Relaxed surfaces of In2GeTe3 (Imm2)

Miller indices refer to the conventional cell with roughly a = 4.3 Å, b = 18.4 Å, c = 4.4 Å. A slab's termination, or an adsorbate's site, needn't be the most stable one. Unless it was free, the lattice is the bulk crystal's, which may come from another functional.

A (010) slab (2 Ge, 4 In and 6 Te atoms), relaxed in r2SCAN:
12
Lattice="4.2854 0 0 0 4.3916 0 0 0 30.094" pbc="T T F"
Te 2.143 2.107 7.072
In 0 4.287 7.334
Ge 2.143 2.037 10.03
Te 0 0.208 10.306
Te 2.143 2.242 13.374
In 0 0.036 13.611
In 2.143 2.232 16.483
Te 0 0.046 16.72
Te 2.143 2.403 19.788
Ge 0 4.233 20.064
In 2.143 2.092 22.76
Te 0 4.303 23.022

A (101) slab (5 Ge, 10 In and 15 Te atoms), relaxed in r2SCAN with the first 6 atoms held:
30
Lattice="6.136 0 0 -3.068 9.4276 0 0 0 26.8674" pbc="T T F"
Ge 3.174 0 13.304
Te 3.28 3.086 13.408
In 0.201 3.163 13.398
Te 0.212 6.342 13.408
In 3.269 6.264 13.398
Te 0.371 0 13.563
Te 3.249 3.059 7.091
Te 0.181 6.369 7.091
In 0.175 3.237 7.316
In 3.243 6.19 7.316
Te 0.349 0 7.366
Ge 3.071 0 7.527
Ge 0.103 0 10.163
In 3.259 3.179 10.215
In 0.191 6.249 10.215
Te 3.399 0 10.304
Te 0.202 3.072 10.314
Te 3.27 6.355 10.314
Te 3.458 0 16.538
Te 0.249 3.078 16.508
Te 3.317 6.349 16.508
Ge 0.166 0 16.638
In 3.306 3.161 16.619
In 0.238 6.267 16.619
Ge 3.175 0 19.313
In 0.247 3.195 19.499
In 3.315 6.233 19.499
Te 0.46 0 19.56
Te 3.326 3.084 19.725
Te 0.258 6.343 19.725

A (011) slab (4 Ge, 8 In and 12 Te atoms), relaxed in r2SCAN with the first 12 atoms held:
24
Lattice="4.2854 0 0 2.1427 9.6799 0 0 0 30.7418" pbc="T T F"
In 2.143 3.571 11.447
Te 2.143 0.544 12.396
In 4.285 7.09 12.882
Te 4.285 3.997 13.618
Ge 4.285 0.958 14.173
Te 2.143 7.667 15.018
In 2.143 4.567 15.724
Te 2.143 1.541 16.673
In 4.285 8.086 17.159
Te 4.285 4.993 17.895
Ge 4.285 1.954 18.45
Te 2.143 8.663 19.295
In 2.142 2.686 7.136
Te 4.283 9.345 8.07
In 4.288 6.152 8.429
Te 4.284 2.895 9.433
Ge 4.284 0.062 9.836
Te 2.143 6.538 10.708
In 2.144 5.464 20.169
Te 2.144 2.497 20.842
In 4.286 8.876 21.538
Te 4.288 6.051 22.042
Ge 4.287 2.626 22.67
Te 2.143 9.646 23.335

A (031) slab (4 Ge, 8 In and 12 Te atoms), relaxed in r2SCAN with the first 9 atoms held:
24
Lattice="4.2854 0 0 2.1427 11.501 0 0 0 28.7631" pbc="T T F"
Te 4.285 2.519 12.627
Te 2.143 6.446 12.561
Te 4.285 10.36 12.776
Ge 2.143 11.405 14.272
In 2.143 3.832 14.37
In 4.285 7.631 14.393
Te 4.285 5.034 16.226
Te 2.143 8.961 16.161
Te 2.143 1.375 16.376
In 4.285 10.273 7.182
Te 2.143 3.924 9.116
Te 4.285 0.018 9.151
Te 4.285 7.887 9.229
In 4.285 5.161 10.645
In 2.143 1.457 10.698
Ge 2.143 9.028 10.676
In 2.143 6.444 17.943
Ge 4.285 2.256 17.991
In 4.285 10.25 18.047
Te 4.285 7.447 19.724
Te 4.285 0.072 19.823
Te 2.143 3.944 19.888
Ge 4.285 5.146 21.247
In 2.143 1.342 21.718
